Relaxed structures from a DFT study of these cases, among others:
- the reaction Ga* + F* + HCl(g) → GaCl* + HF(g) at a top Ga atom (originally bonded to 6 F) on GaF3(01-12) at its sixfold site
- the reaction GaCl* + 2 F* → Ga vacancy + GaF2Cl(g) at a top Ga atom (originally bonded to 6 F) on GaF3(01-12) at its sixfold site
- the reaction Ga* + 3 F* → Ga vacancy + GaF3(g) at a top Ga atom (originally bonded to 6 F) on GaF3(01-12) at its sixfold site
- the reaction Ga* + 3 F* + HCl(g) → Ga vacancy + GaF2Cl(g) + HF(g) at a top Ga atom (originally bonded to 6 F) on GaF3(01-12) at its sixfold site
- the vacancy left by removing a top Ga atom (originally bonded to 6 F) and 3 F on GaF3(01-12) at its sixfold site
- the etch reaction GaF3(s) + HCl(g) → GaF2Cl(g) + HF(g) of bulk GaF3 (R-3c)
- gaseous GaF2Cl
- the reaction Ga* + F* + SiCl4(g) → GaCl* + SiFCl3(g) at a top Ga atom (originally bonded to 6 F) on GaF3(01-12) at its sixfold site

They can include metastable forms and reference structures, such as a clean host or a free molecule. Learned potentials proposed many of the starting structures, and made any amorphous part.

A slab (1 Cl, 143 F and 48 Ga atoms), relaxed in r2SCAN+rVV10 with the first 56 atoms held:
192
Lattice="14.2072 0 0 0.9766 14.1736 0 0 0 30" pbc="T T F"
F 6.819 0.623 6
F 13.922 0.623 6
F 3.511 4.167 6.001
F 10.614 4.166 6
F 7.306 7.71 6
F 14.411 7.71 6
F 3.999 11.253 6
F 11.103 11.253 6
F 2.131 0.551 7.268
F 9.235 0.551 7.268
F 4.355 1.89 7.332
F 11.459 1.89 7.331
F 5.927 4.095 7.269
F 13.031 4.095 7.268
F 1.047 5.433 7.332
F 8.151 5.433 7.331
F 2.62 7.638 7.269
F 9.723 7.638 7.268
F 4.843 8.977 7.332
F 11.947 8.977 7.331
F 6.415 11.182 7.269
F 13.519 11.181 7.269
F 1.536 12.52 7.332
F 8.639 12.52 7.331
Ga 0.254 0.226 7.605
Ga 7.357 0.226 7.605
Ga 4.05 3.77 7.606
Ga 11.153 3.77 7.605
Ga 0.742 7.313 7.606
Ga 7.846 7.313 7.605
Ga 4.538 10.857 7.606
Ga 11.642 10.857 7.605
Ga 3.792 0.278 8.02
Ga 10.896 0.278 8.02
Ga 0.484 3.821 8.02
Ga 7.588 3.821 8.02
Ga 4.28 7.365 8.02
Ga 11.384 7.365 8.02
Ga 0.973 10.908 8.02
Ga 8.076 10.908 8.02
F 7.137 2.047 8.249
F 14.241 2.047 8.249
F 2.252 3.317 8.225
F 9.355 3.317 8.225
F 3.829 5.591 8.25
F 10.933 5.591 8.249
F 6.048 6.86 8.226
F 13.151 6.86 8.225
F 7.626 9.134 8.249
F 14.729 9.134 8.25
F 2.74 10.403 8.226
F 9.844 10.403 8.225
F 4.318 12.678 8.249
F 11.421 12.678 8.249
F 6.536 13.947 8.225
F 13.639 13.947 8.225
F 4.573 3.447 9.465
F 11.675 3.447 9.466
F 1.264 6.991 9.466
F 8.367 6.99 9.466
F 5.06 10.534 9.465
F 12.163 10.534 9.466
F 1.752 14.078 9.466
F 8.856 14.077 9.466
F 3.422 0.877 9.711
F 10.525 0.877 9.711
F 7.219 4.42 9.712
F 14.321 4.421 9.711
F 3.916 7.957 9.717
F 11.014 7.964 9.711
F 7.706 11.508 9.711
F 14.808 11.509 9.71
F 5.772 0.884 10.862
F 12.875 0.886 10.861
F 1.017 2.242 10.874
F 8.121 2.24 10.875
F 2.464 4.428 10.859
F 9.568 4.428 10.862
F 4.815 5.785 10.883
F 11.917 5.785 10.875
F 6.26 7.971 10.868
F 13.364 7.972 10.862
F 1.504 9.329 10.874
F 8.609 9.328 10.873
F 2.951 11.517 10.86
F 10.054 11.515 10.861
F 5.3 12.871 10.873
F 12.404 12.871 10.875
Ga 0.471 0.467 11.219
Ga 7.575 0.464 11.22
Ga 4.269 4.009 11.218
Ga 11.372 4.009 11.22
Ga 0.961 7.553 11.22
Ga 8.063 7.551 11.219
Ga 4.754 11.095 11.219
Ga 11.858 11.096 11.219
Ga 4.029 0.47 11.481
Ga 11.133 0.471 11.481
Ga 0.722 4.015 11.481
Ga 7.826 4.013 11.481
Ga 4.519 7.557 11.497
Ga 11.621 7.557 11.481
Ga 1.208 11.102 11.478
Ga 8.312 11.099 11.481
F 2.219 0.05 11.827
F 9.324 0.049 11.826
F 3.735 2.298 11.838
F 10.839 2.299 11.84
F 6.017 3.591 11.826
F 13.12 3.593 11.827
F 0.427 5.843 11.839
F 7.532 5.841 11.841
F 2.707 7.136 11.828
F 9.813 7.135 11.825
F 4.219 9.389 11.838
F 11.326 9.386 11.84
F 6.504 10.679 11.826
F 13.606 10.68 11.825
F 0.913 12.931 11.838
F 8.019 12.928 11.84
F 0.106 1.103 12.989
F 7.21 1.097 12.99
F 3.901 4.639 12.986
F 11.009 4.643 12.99
F 0.595 8.187 12.99
F 7.703 8.189 12.986
F 4.392 11.733 12.988
F 11.491 11.73 12.989
F 4.566 0.126 13.235
F 11.673 0.128 13.236
F 1.26 3.673 13.235
F 8.368 3.669 13.235
F 12.16 7.217 13.237
F 1.744 10.76 13.232
F 8.852 10.757 13.236
F 5.046 7.228 13.254
F 9.585 1.014 14.447
F 6.281 4.553 14.448
F 2.97 8.106 14.448
F 10.074 8.105 14.45
F 13.863 11.652 14.444
F 2.48 1.015 14.454
F 4.863 2.428 14.469
F 11.965 2.435 14.475
F 13.383 4.561 14.456
F 1.553 5.98 14.476
F 8.663 5.975 14.473
F 5.34 9.52 14.472
F 12.451 9.523 14.477
F 6.764 11.644 14.45
F 2.032 13.069 14.471
F 9.143 13.062 14.476
Ga 0.677 0.693 14.679
Ga 7.784 0.686 14.68
Ga 4.479 4.224 14.673
Ga 11.582 4.232 14.681
Ga 1.168 7.777 14.68
Ga 8.274 7.772 14.675
Ga 4.963 11.32 14.679
Ga 12.063 11.32 14.679
Ga 4.283 0.669 15.096
Ga 11.385 0.672 15.096
Ga 0.979 4.216 15.097
Ga 8.081 4.212 15.094
Ga 4.762 7.768 15.147
Ga 11.875 7.758 15.097
Ga 1.453 11.307 15.09
Ga 8.565 11.298 15.096
F 6.138 0.235 15.371
F 13.24 0.241 15.373
F 0.522 2.366 15.436
F 7.629 2.361 15.435
F 2.832 3.773 15.364
F 9.936 3.779 15.371
F 4.316 5.897 15.423
F 11.423 5.907 15.436
F 6.628 7.309 15.355
F 13.73 7.326 15.373
F 8.108 9.445 15.434
F 1.008 9.454 15.432
F 3.308 10.882 15.355
F 10.419 10.865 15.371
F 4.809 12.993 15.438
F 11.908 12.994 15.436
F 3.928 1.241 16.7
F 11.022 1.24 16.698
F 0.628 4.785 16.702
F 7.723 4.779 16.698
F 11.514 8.324 16.701
F 1.097 11.868 16.697
F 8.207 11.865 16.7
Cl 4.355 8.419 17.139

A slab (1 Cl, 143 F and 48 Ga atoms), relaxed in r2SCAN+rVV10 with the first 56 atoms held:
192
Lattice="14.2072 0 0 0.9766 14.1736 0 0 0 30" pbc="T T F"
F 6.819 0.623 6
F 13.922 0.623 6
F 3.511 4.167 6.001
F 10.614 4.166 6
F 7.306 7.71 6
F 14.411 7.71 6
F 3.999 11.253 6
F 11.103 11.253 6
F 2.131 0.551 7.268
F 9.235 0.551 7.268
F 4.355 1.89 7.332
F 11.459 1.89 7.331
F 5.927 4.095 7.269
F 13.031 4.095 7.268
F 1.047 5.433 7.332
F 8.151 5.433 7.331
F 2.62 7.638 7.269
F 9.723 7.638 7.268
F 4.843 8.977 7.332
F 11.947 8.977 7.331
F 6.415 11.182 7.269
F 13.519 11.181 7.269
F 1.536 12.52 7.332
F 8.639 12.52 7.331
Ga 0.254 0.226 7.605
Ga 7.357 0.226 7.605
Ga 4.05 3.77 7.606
Ga 11.153 3.77 7.605
Ga 0.742 7.313 7.606
Ga 7.846 7.313 7.605
Ga 4.538 10.857 7.606
Ga 11.642 10.857 7.605
Ga 3.792 0.278 8.02
Ga 10.896 0.278 8.02
Ga 0.484 3.821 8.02
Ga 7.588 3.821 8.02
Ga 4.28 7.365 8.02
Ga 11.384 7.365 8.02
Ga 0.973 10.908 8.02
Ga 8.076 10.908 8.02
F 7.137 2.047 8.249
F 14.241 2.047 8.249
F 2.252 3.317 8.225
F 9.355 3.317 8.225
F 3.829 5.591 8.25
F 10.933 5.591 8.249
F 6.048 6.86 8.226
F 13.151 6.86 8.225
F 7.626 9.134 8.249
F 14.729 9.134 8.25
F 2.74 10.403 8.226
F 9.844 10.403 8.225
F 4.318 12.678 8.249
F 11.421 12.678 8.249
F 6.536 13.947 8.225
F 13.639 13.947 8.225
F 4.585 3.428 9.451
F 11.673 3.451 9.469
F 1.231 7.017 9.489
F 8.371 6.994 9.472
F 5.064 10.533 9.462
F 12.157 10.537 9.469
F 1.751 14.077 9.463
F 8.853 14.075 9.467
F 3.419 0.87 9.713
F 10.52 0.879 9.71
F 7.228 4.418 9.714
F 14.316 4.417 9.709
F 3.921 7.988 9.698
F 11.024 7.958 9.719
F 7.7 11.504 9.712
F 14.804 11.502 9.711
F 2.471 4.408 10.836
F 4.843 5.769 10.839
F 5.766 0.872 10.866
F 12.868 0.893 10.855
F 1.02 2.239 10.865
F 8.122 2.237 10.877
F 9.574 4.431 10.871
F 11.918 5.791 10.892
F 6.272 7.968 10.852
F 13.364 7.984 10.919
F 1.507 9.325 10.922
F 8.605 9.325 10.892
F 2.95 11.51 10.858
F 10.044 11.516 10.859
F 5.291 12.859 10.886
F 12.395 12.876 10.879
Ga 0.464 0.471 11.214
Ga 7.573 0.463 11.219
Ga 4.276 4.001 11.192
Ga 11.38 4.013 11.226
Ga 8.066 7.547 11.234
Ga 4.749 11.083 11.214
Ga 11.849 11.099 11.222
Ga 0.961 7.548 11.286
Ga 4.522 7.54 11.449
Ga 4.021 0.462 11.482
Ga 11.129 0.477 11.481
Ga 0.728 4.011 11.473
Ga 7.834 4.01 11.487
Ga 11.621 7.565 11.5
Ga 1.198 11.106 11.478
Ga 8.306 11.099 11.482
F 2.733 7.053 11.739
F 2.211 0.051 11.829
F 9.32 0.051 11.829
F 3.743 2.292 11.834
F 10.836 2.304 11.843
F 6.022 3.583 11.818
F 13.124 3.583 11.827
F 0.417 5.82 11.845
F 7.535 5.837 11.848
F 9.81 7.143 11.848
F 4.248 9.369 11.834
F 11.308 9.394 11.844
F 6.498 10.677 11.829
F 13.594 10.689 11.829
F 0.9 12.941 11.823
F 8.016 12.927 11.845
F 0.097 1.127 12.98
F 7.2 1.099 12.989
F 3.914 4.638 12.955
F 11.02 4.653 13
F 7.69 8.185 13.018
F 4.374 11.684 13.004
F 11.455 11.743 12.986
F 0.649 8.108 13.068
F 4.545 0.081 13.235
F 11.67 0.142 13.238
F 1.287 3.678 13.225
F 8.388 3.663 13.24
F 5.126 7.204 13.189
F 1.744 10.83 13.228
F 8.827 10.753 13.247
F 12.127 7.232 13.271
F 3.022 8.24 13.995
F 9.577 1.016 14.433
F 4.884 2.374 14.394
F 6.298 4.483 14.428
F 13.414 4.58 14.44
F 6.711 11.599 14.439
F 13.817 11.714 14.405
F 2.481 1.034 14.455
F 11.964 2.456 14.487
F 1.661 5.996 14.465
F 8.535 5.989 14.505
F 12.413 9.549 14.476
F 2.022 13.12 14.458
F 9.126 13.055 14.472
Ga 4.498 4.156 14.617
F 10.028 8.045 14.603
Ga 0.668 0.743 14.675
Ga 7.779 0.681 14.674
Ga 11.61 4.257 14.686
Ga 8.194 7.779 14.731
Ga 4.908 11.345 14.711
Ga 12.028 11.34 14.678
Ga 1.349 7.816 14.819
F 5.244 9.512 14.794
Ga 4.585 7.713 14.986
Ga 4.279 0.665 15.087
Ga 11.376 0.686 15.094
Ga 8.085 4.189 15.109
Ga 1.018 4.266 15.073
Ga 11.938 7.766 15.129
Ga 8.532 11.301 15.093
Ga 1.397 11.381 15.071
F 2.866 3.749 15.347
F 4.388 5.843 15.339
F 0.954 9.556 15.343
F 6.134 0.221 15.363
F 13.233 0.281 15.377
F 0.531 2.411 15.431
F 9.946 3.823 15.372
F 6.466 7.417 15.427
F 13.816 7.362 15.371
F 3.254 10.948 15.405
F 10.385 10.885 15.386
F 11.879 13.012 15.443
F 7.64 2.342 15.458
F 11.482 5.911 15.479
F 8.06 9.458 15.466
F 4.798 13.011 15.478
F 3.954 1.285 16.68
F 10.994 1.254 16.693
F 0.682 4.818 16.688
F 7.701 4.759 16.71
Cl 3.072 7.898 16.687
F 11.622 8.343 16.738
F 8.136 11.873 16.688
F 1.036 11.957 16.675

A slab (1 Cl, 143 F and 48 Ga atoms), relaxed in r2SCAN+rVV10 with the first 56 atoms held:
192
Lattice="14.2072 0 0 0.9766 14.1736 0 0 0 30" pbc="T T F"
F 6.819 0.623 6
F 13.922 0.623 6
F 3.511 4.167 6.001
F 10.614 4.166 6
F 7.306 7.71 6
F 14.411 7.71 6
F 3.999 11.253 6
F 11.103 11.253 6
F 2.131 0.551 7.268
F 9.235 0.551 7.268
F 4.355 1.89 7.332
F 11.459 1.89 7.331
F 5.927 4.095 7.269
F 13.031 4.095 7.268
F 1.047 5.433 7.332
F 8.151 5.433 7.331
F 2.62 7.638 7.269
F 9.723 7.638 7.268
F 4.843 8.977 7.332
F 11.947 8.977 7.331
F 6.415 11.182 7.269
F 13.519 11.181 7.269
F 1.536 12.52 7.332
F 8.639 12.52 7.331
Ga 0.254 0.226 7.605
Ga 7.357 0.226 7.605
Ga 4.05 3.77 7.606
Ga 11.153 3.77 7.605
Ga 0.742 7.313 7.606
Ga 7.846 7.313 7.605
Ga 4.538 10.857 7.606
Ga 11.642 10.857 7.605
Ga 3.792 0.278 8.02
Ga 10.896 0.278 8.02
Ga 0.484 3.821 8.02
Ga 7.588 3.821 8.02
Ga 4.28 7.365 8.02
Ga 11.384 7.365 8.02
Ga 0.973 10.908 8.02
Ga 8.076 10.908 8.02
F 7.137 2.047 8.249
F 14.241 2.047 8.249
F 2.252 3.317 8.225
F 9.355 3.317 8.225
F 3.829 5.591 8.25
F 10.933 5.591 8.249
F 6.048 6.86 8.226
F 13.151 6.86 8.225
F 7.626 9.134 8.249
F 14.729 9.134 8.25
F 2.74 10.403 8.226
F 9.844 10.403 8.225
F 4.318 12.678 8.249
F 11.421 12.678 8.249
F 6.536 13.947 8.225
F 13.639 13.947 8.225
F 4.535 3.473 9.485
F 11.682 3.45 9.472
F 1.257 6.995 9.469
F 8.373 6.996 9.462
F 5.059 10.534 9.464
F 12.16 10.531 9.467
F 1.749 14.082 9.47
F 8.867 14.054 9.452
F 3.415 0.874 9.708
F 10.535 0.872 9.716
F 14.331 4.413 9.72
F 7.224 4.455 9.688
F 3.92 7.948 9.721
F 11.011 7.96 9.713
F 7.703 11.496 9.715
F 14.802 11.509 9.71
F 5.779 0.858 10.838
F 8.154 2.217 10.821
F 9.583 4.416 10.844
F 12.879 0.886 10.874
F 1.018 2.247 10.893
F 2.463 4.44 10.916
F 4.825 5.781 10.937
F 11.916 5.78 10.893
F 6.262 7.966 10.881
F 13.354 7.972 10.862
F 1.495 9.332 10.882
F 8.597 9.315 10.901
F 2.943 11.523 10.856
F 10.047 11.502 10.866
F 5.303 12.867 10.865
F 12.403 12.866 10.88
Ga 0.479 0.47 11.226
Ga 7.583 0.456 11.195
Ga 11.377 4.002 11.234
Ga 8.062 7.538 11.218
Ga 0.953 7.555 11.224
Ga 4.746 11.099 11.214
Ga 11.854 11.092 11.219
Ga 4.268 4.004 11.282
Ga 7.827 3.988 11.426
Ga 4.033 0.467 11.471
Ga 11.139 0.466 11.489
Ga 0.722 4.021 11.501
Ga 4.511 7.559 11.505
Ga 11.617 7.554 11.483
Ga 1.203 11.107 11.479
Ga 8.302 11.094 11.486
F 6.041 3.48 11.701
F 2.223 0.036 11.825
F 9.328 0.04 11.823
F 3.72 2.274 11.841
F 10.844 2.293 11.849
F 0.409 5.85 11.846
F 7.579 5.817 11.817
F 2.695 7.142 11.832
F 9.812 7.134 11.83
F 4.206 9.4 11.828
F 11.324 9.382 11.846
F 6.493 10.681 11.834
F 13.601 10.681 11.828
F 0.91 12.935 11.844
F 8.025 12.924 11.839
F 13.12 3.6 11.851
F 0.115 1.113 13
F 7.226 1.104 12.962
F 11.002 4.641 13.019
F 7.684 8.111 13.023
F 14.761 8.196 12.989
F 11.476 11.726 12.99
F 4.381 11.757 12.981
F 3.96 4.56 13.058
F 4.602 0.132 13.221
F 11.681 0.119 13.246
F 8.433 3.625 13.16
F 8.825 10.717 13.241
F 1.742 10.776 13.238
F 1.225 3.686 13.275
F 12.129 7.209 13.253
F 5.035 7.311 13.267
F 6.349 4.759 13.844
F 2.518 1.038 14.414
F 9.592 0.957 14.448
F 5.014 2.452 14.433
F 2.914 8.159 14.401
F 13.849 11.644 14.423
F 9.159 13.02 14.404
F 11.822 2.438 14.509
F 1.518 6.005 14.471
F 9.997 8.006 14.459
F 12.417 9.506 14.477
F 5.306 9.58 14.509
F 6.76 11.665 14.456
F 2.029 13.094 14.49
Ga 7.798 0.633 14.633
Ga 0.712 0.722 14.685
Ga 11.487 4.228 14.739
F 13.33 4.476 14.65
Ga 1.122 7.792 14.683
Ga 8.195 7.795 14.74
Ga 12.053 11.307 14.674
Ga 4.945 11.387 14.68
Ga 4.736 4.273 14.786
Ga 7.82 4.156 14.91
F 8.475 5.947 14.918
Ga 11.386 0.643 15.116
Ga 4.325 0.74 15.056
Ga 1.081 4.217 15.134
Ga 11.833 7.746 15.1
Ga 4.673 7.843 15.148
Ga 1.436 11.322 15.09
Ga 8.558 11.306 15.09
F 2.973 3.822 15.341
F 6.171 0.219 15.359
F 13.251 0.296 15.373
F 7.679 2.327 15.38
F 9.729 3.878 15.386
F 4.341 5.978 15.372
F 13.687 7.333 15.39
F 6.543 7.43 15.444
F 0.973 9.469 15.437
F 3.293 10.942 15.371
F 10.409 10.854 15.367
F 4.818 13.057 15.432
F 0.614 2.366 15.496
F 11.356 5.906 15.476
F 8.107 9.474 15.482
F 11.919 12.969 15.458
F 6.31 4.252 16.09
F 10.998 1.199 16.721
F 3.984 1.307 16.663
F 0.788 4.808 16.742
F 11.442 8.326 16.693
F 1.044 11.88 16.691
F 8.235 11.925 16.684
Cl 4.179 8.444 17.143

A slab (1 Cl, 143 F and 48 Ga atoms), relaxed in r2SCAN+rVV10 with the first 56 atoms held:
192
Lattice="14.2072 0 0 0.9766 14.1736 0 0 0 30" pbc="T T F"
F 6.819 0.623 6
F 13.922 0.623 6
F 3.511 4.167 6.001
F 10.614 4.166 6
F 7.306 7.71 6
F 14.411 7.71 6
F 3.999 11.253 6
F 11.103 11.253 6
F 2.131 0.551 7.268
F 9.235 0.551 7.268
F 4.355 1.89 7.332
F 11.459 1.89 7.331
F 5.927 4.095 7.269
F 13.031 4.095 7.268
F 1.047 5.433 7.332
F 8.151 5.433 7.331
F 2.62 7.638 7.269
F 9.723 7.638 7.268
F 4.843 8.977 7.332
F 11.947 8.977 7.331
F 6.415 11.182 7.269
F 13.519 11.181 7.269
F 1.536 12.52 7.332
F 8.639 12.52 7.331
Ga 0.254 0.226 7.605
Ga 7.357 0.226 7.605
Ga 4.05 3.77 7.606
Ga 11.153 3.77 7.605
Ga 0.742 7.313 7.606
Ga 7.846 7.313 7.605
Ga 4.538 10.857 7.606
Ga 11.642 10.857 7.605
Ga 3.792 0.278 8.02
Ga 10.896 0.278 8.02
Ga 0.484 3.821 8.02
Ga 7.588 3.821 8.02
Ga 4.28 7.365 8.02
Ga 11.384 7.365 8.02
Ga 0.973 10.908 8.02
Ga 8.076 10.908 8.02
F 7.137 2.047 8.249
F 14.241 2.047 8.249
F 2.252 3.317 8.225
F 9.355 3.317 8.225
F 3.829 5.591 8.25
F 10.933 5.591 8.249
F 6.048 6.86 8.226
F 13.151 6.86 8.225
F 7.626 9.134 8.249
F 14.729 9.134 8.25
F 2.74 10.403 8.226
F 9.844 10.403 8.225
F 4.318 12.678 8.249
F 11.421 12.678 8.249
F 6.536 13.947 8.225
F 13.639 13.947 8.225
F 11.676 3.447 9.462
F 4.559 3.459 9.48
F 1.268 6.99 9.466
F 8.366 6.991 9.467
F 5.06 10.531 9.465
F 12.164 10.533 9.466
F 1.752 14.074 9.464
F 8.855 14.076 9.465
F 3.424 0.88 9.712
F 10.524 0.877 9.71
F 7.217 4.425 9.709
F 14.321 4.431 9.706
F 3.92 7.942 9.723
F 11.016 7.965 9.711
F 7.707 11.508 9.71
F 14.807 11.508 9.71
F 5.771 0.885 10.862
F 12.873 0.884 10.86
F 1.011 2.24 10.86
F 8.124 2.239 10.867
F 2.467 4.433 10.89
F 9.567 4.433 10.85
F 4.815 5.78 10.914
F 11.917 5.786 10.871
F 6.256 7.965 10.89
F 13.368 7.977 10.863
F 1.506 9.325 10.871
F 8.607 9.328 10.871
F 2.952 11.514 10.856
F 10.057 11.514 10.861
F 5.302 12.872 10.864
F 12.404 12.871 10.874
Ga 0.471 0.465 11.216
Ga 7.575 0.466 11.218
Ga 4.268 4.005 11.249
Ga 11.366 4.01 11.215
Ga 0.963 7.551 11.22
Ga 8.068 7.551 11.22
Ga 4.756 11.097 11.218
Ga 11.861 11.095 11.219
Ga 4.03 0.467 11.482
Ga 11.131 0.472 11.48
Ga 0.711 4.014 11.467
Ga 7.826 4.012 11.474
Ga 4.518 7.552 11.511
Ga 11.627 7.557 11.48
Ga 1.21 11.099 11.476
Ga 8.314 11.102 11.48
F 2.22 0.049 11.823
F 9.323 0.048 11.825
F 10.833 2.3 11.836
F 6.023 3.574 11.817
F 13.11 3.591 11.815
F 0.421 5.845 11.832
F 7.537 5.841 11.84
F 2.707 7.14 11.848
F 9.818 7.137 11.827
F 4.216 9.385 11.835
F 11.329 9.385 11.841
F 6.504 10.683 11.824
F 13.609 10.678 11.825
F 0.916 12.927 11.836
F 8.018 12.93 11.837
F 3.733 2.293 11.856
F 0.107 1.09 12.986
F 7.211 1.1 12.987
F 3.933 4.631 13.041
F 11.01 4.648 12.986
F 0.612 8.183 12.996
F 7.709 8.193 12.985
F 11.5 11.727 12.989
F 4.394 11.756 12.977
F 4.568 0.118 13.237
F 11.667 0.129 13.234
F 1.214 3.65 13.212
F 8.391 3.67 13.218
F 12.181 7.214 13.231
F 1.752 10.747 13.226
F 8.853 10.764 13.234
F 5.017 7.196 13.293
F 5.375 9.554 14.307
F 6.291 4.568 14.367
F 1.559 5.958 14.441
F 10.106 8.127 14.424
F 13.878 11.651 14.449
F 2.478 0.984 14.465
F 9.583 1.02 14.454
F 4.916 2.398 14.481
F 11.951 2.435 14.472
F 13.373 4.558 14.481
F 8.676 5.994 14.469
F 12.474 9.52 14.479
F 6.777 11.665 14.471
F 2.035 13.049 14.47
F 9.156 13.069 14.463
F 2.987 8.089 14.558
Ga 0.673 0.672 14.678
Ga 7.782 0.692 14.679
Ga 4.494 4.172 14.736
Ga 11.567 4.231 14.679
Ga 1.174 7.75 14.683
Ga 8.316 7.796 14.665
Ga 4.975 11.327 14.664
Ga 12.079 11.318 14.678
Ga 4.288 0.656 15.101
Ga 11.383 0.669 15.097
Ga 0.974 4.181 15.075
Ga 8.065 4.227 15.064
Ga 11.894 7.757 15.092
Ga 4.834 7.887 15.128
Ga 1.47 11.285 15.086
Ga 8.584 11.316 15.099
F 2.778 3.611 15.23
F 3.33 10.854 15.333
F 6.147 0.218 15.377
F 13.233 0.216 15.365
F 0.478 2.341 15.432
F 7.616 2.373 15.416
F 9.92 3.791 15.369
F 11.415 5.913 15.425
F 13.74 7.302 15.381
F 6.67 7.372 15.359
F 1.002 9.437 15.419
F 8.142 9.466 15.432
F 10.436 10.866 15.368
F 4.805 12.987 15.447
F 11.912 12.991 15.434
Cl 4.321 5.82 16.2
F 4.628 8.737 16.645
F 3.939 1.245 16.701
F 11.025 1.237 16.701
F 0.707 4.782 16.685
F 7.688 4.783 16.668
F 11.52 8.319 16.694
F 1.128 11.835 16.699
F 8.241 11.881 16.707

A slab (141 F and 47 Ga atoms), relaxed in r2SCAN+rVV10 with the first 56 atoms held:
188
Lattice="14.2072 0 0 0.9766 14.1736 0 0 0 30" pbc="T T F"
F 6.819 0.623 6
F 13.922 0.623 6
F 3.511 4.167 6.001
F 10.614 4.166 6
F 7.306 7.71 6
F 14.411 7.71 6
F 3.999 11.253 6
F 11.103 11.253 6
F 2.131 0.551 7.268
F 9.235 0.551 7.268
F 4.355 1.89 7.332
F 11.459 1.89 7.331
F 5.927 4.095 7.269
F 13.031 4.095 7.268
F 1.047 5.433 7.332
F 8.151 5.433 7.331
F 2.62 7.638 7.269
F 9.723 7.638 7.268
F 4.843 8.977 7.332
F 11.947 8.977 7.331
F 6.415 11.182 7.269
F 13.519 11.181 7.269
F 1.536 12.52 7.332
F 8.639 12.52 7.331
Ga 0.254 0.226 7.605
Ga 7.357 0.226 7.605
Ga 4.05 3.77 7.606
Ga 11.153 3.77 7.605
Ga 0.742 7.313 7.606
Ga 7.846 7.313 7.605
Ga 4.538 10.857 7.606
Ga 11.642 10.857 7.605
Ga 3.792 0.278 8.02
Ga 10.896 0.278 8.02
Ga 0.484 3.821 8.02
Ga 7.588 3.821 8.02
Ga 4.28 7.365 8.02
Ga 11.384 7.365 8.02
Ga 0.973 10.908 8.02
Ga 8.076 10.908 8.02
F 7.137 2.047 8.249
F 14.241 2.047 8.249
F 2.252 3.317 8.225
F 9.355 3.317 8.225
F 3.829 5.591 8.25
F 10.933 5.591 8.249
F 6.048 6.86 8.226
F 13.151 6.86 8.225
F 7.626 9.134 8.249
F 14.729 9.134 8.25
F 2.74 10.403 8.226
F 9.844 10.403 8.225
F 4.318 12.678 8.249
F 11.421 12.678 8.249
F 6.536 13.947 8.225
F 13.639 13.947 8.225
F 4.574 3.414 9.446
F 11.647 3.451 9.48
F 1.24 7.031 9.489
F 8.359 7.014 9.481
F 5.053 10.548 9.486
F 12.171 10.55 9.472
F 1.746 14.06 9.476
F 8.869 14.088 9.463
F 3.392 0.887 9.698
F 10.543 0.876 9.719
F 7.213 4.426 9.704
F 14.253 4.373 9.69
F 3.919 7.996 9.701
F 11.035 7.976 9.712
F 7.716 11.515 9.711
F 14.835 11.492 9.728
F 5.772 0.895 10.832
F 1.002 2.202 10.85
F 2.429 4.394 10.779
F 4.813 5.771 10.757
F 12.891 0.883 10.906
F 8.108 2.261 10.888
F 9.55 4.431 10.937
F 11.891 5.794 10.871
F 6.263 7.99 10.863
F 1.514 9.315 10.929
F 8.617 9.344 10.889
F 2.966 11.494 10.909
F 10.071 11.551 10.858
F 5.296 12.876 10.891
F 12.422 12.886 10.892
F 13.367 8.016 10.969
Ga 0.482 0.44 11.237
Ga 7.581 0.479 11.211
Ga 4.244 4.019 11.175
Ga 11.369 4.021 11.235
Ga 11.865 11.107 11.23
Ga 0.963 7.543 11.298
Ga 8.062 7.575 11.256
Ga 4.768 11.077 11.259
Ga 4.03 0.484 11.435
Ga 0.705 3.985 11.429
Ga 4.539 7.53 11.447
Ga 11.139 0.48 11.497
Ga 7.781 4.039 11.481
Ga 11.607 7.573 11.491
Ga 1.217 11.08 11.508
Ga 8.332 11.118 11.483
F 14.534 5.807 11.674
F 2.24 0.052 11.849
F 9.33 0.072 11.841
F 3.737 2.299 11.833
F 5.974 3.613 11.817
F 13.113 3.579 11.846
F 7.487 5.861 11.817
F 2.744 7.083 11.787
F 9.803 7.142 11.828
F 11.301 9.41 11.832
F 6.524 10.689 11.831
F 13.614 10.69 11.85
F 8.02 12.952 11.825
F 10.834 2.307 11.851
F 4.264 9.348 11.89
F 0.941 12.914 11.876
F 3.796 4.673 12.881
F 0.148 1.063 13.048
F 7.197 1.11 12.979
F 11.074 4.661 13.02
F 7.677 8.189 13.022
F 4.428 11.752 13.026
F 11.533 11.774 13.003
F 0.805 8.084 13.113
F 4.638 0.205 13.208
F 1.247 3.491 13.153
F 5.02 6.934 13.165
F 8.914 10.818 13.221
F 11.706 0.165 13.264
F 8.15 3.709 13.28
F 12.07 7.209 13.252
F 1.779 10.756 13.271
F 1.417 5.811 13.789
F 6.817 11.809 14.341
F 9.607 1.113 14.439
Ga 4.295 5.627 14.386
F 8.509 5.962 14.411
F 12.303 9.521 14.414
F 2.522 0.811 14.526
F 11.952 2.473 14.462
F 13.897 11.468 14.542
F 9.234 13.134 14.457
F 9.95 8.021 14.582
F 5.465 9.535 14.648
Ga 0.709 0.707 14.742
Ga 7.823 0.743 14.661
Ga 11.566 4.252 14.732
F 5.871 4.811 14.701
Ga 5.068 11.226 14.68
Ga 12.068 11.329 14.698
F 1.88 13.037 14.73
F 13.456 4.46 14.777
Ga 8.097 7.81 14.788
Ga 1.185 4.298 14.915
Ga 1.244 7.339 14.862
Ga 4.362 0.483 15.037
F 3.228 7.014 15.008
Ga 11.388 0.727 15.103
Ga 7.959 4.305 15.114
Ga 11.788 7.786 15.103
Ga 1.513 11.089 15.142
Ga 8.562 11.381 15.072
F 3.081 4.362 15.206
F 9.87 3.829 15.321
F 13.653 7.393 15.283
F 6.202 0.188 15.362
F 7.522 2.413 15.374
F 1.512 9.077 15.393
F 8.12 9.58 15.407
F 3.375 10.95 15.41
F 10.427 10.985 15.434
F 12.036 13.038 15.429
F 13.285 0.51 15.521
F 0.887 2.505 15.496
F 11.435 5.907 15.492
F 4.902 12.947 15.553
F 6.704 7.301 15.699
F 4.343 1.94 15.96
F 1.136 5.743 16.138
F 8.155 12.011 16.649
F 10.993 1.291 16.703
F 11.555 8.362 16.73
F 7.684 4.705 16.769
F 1.035 11.374 16.787
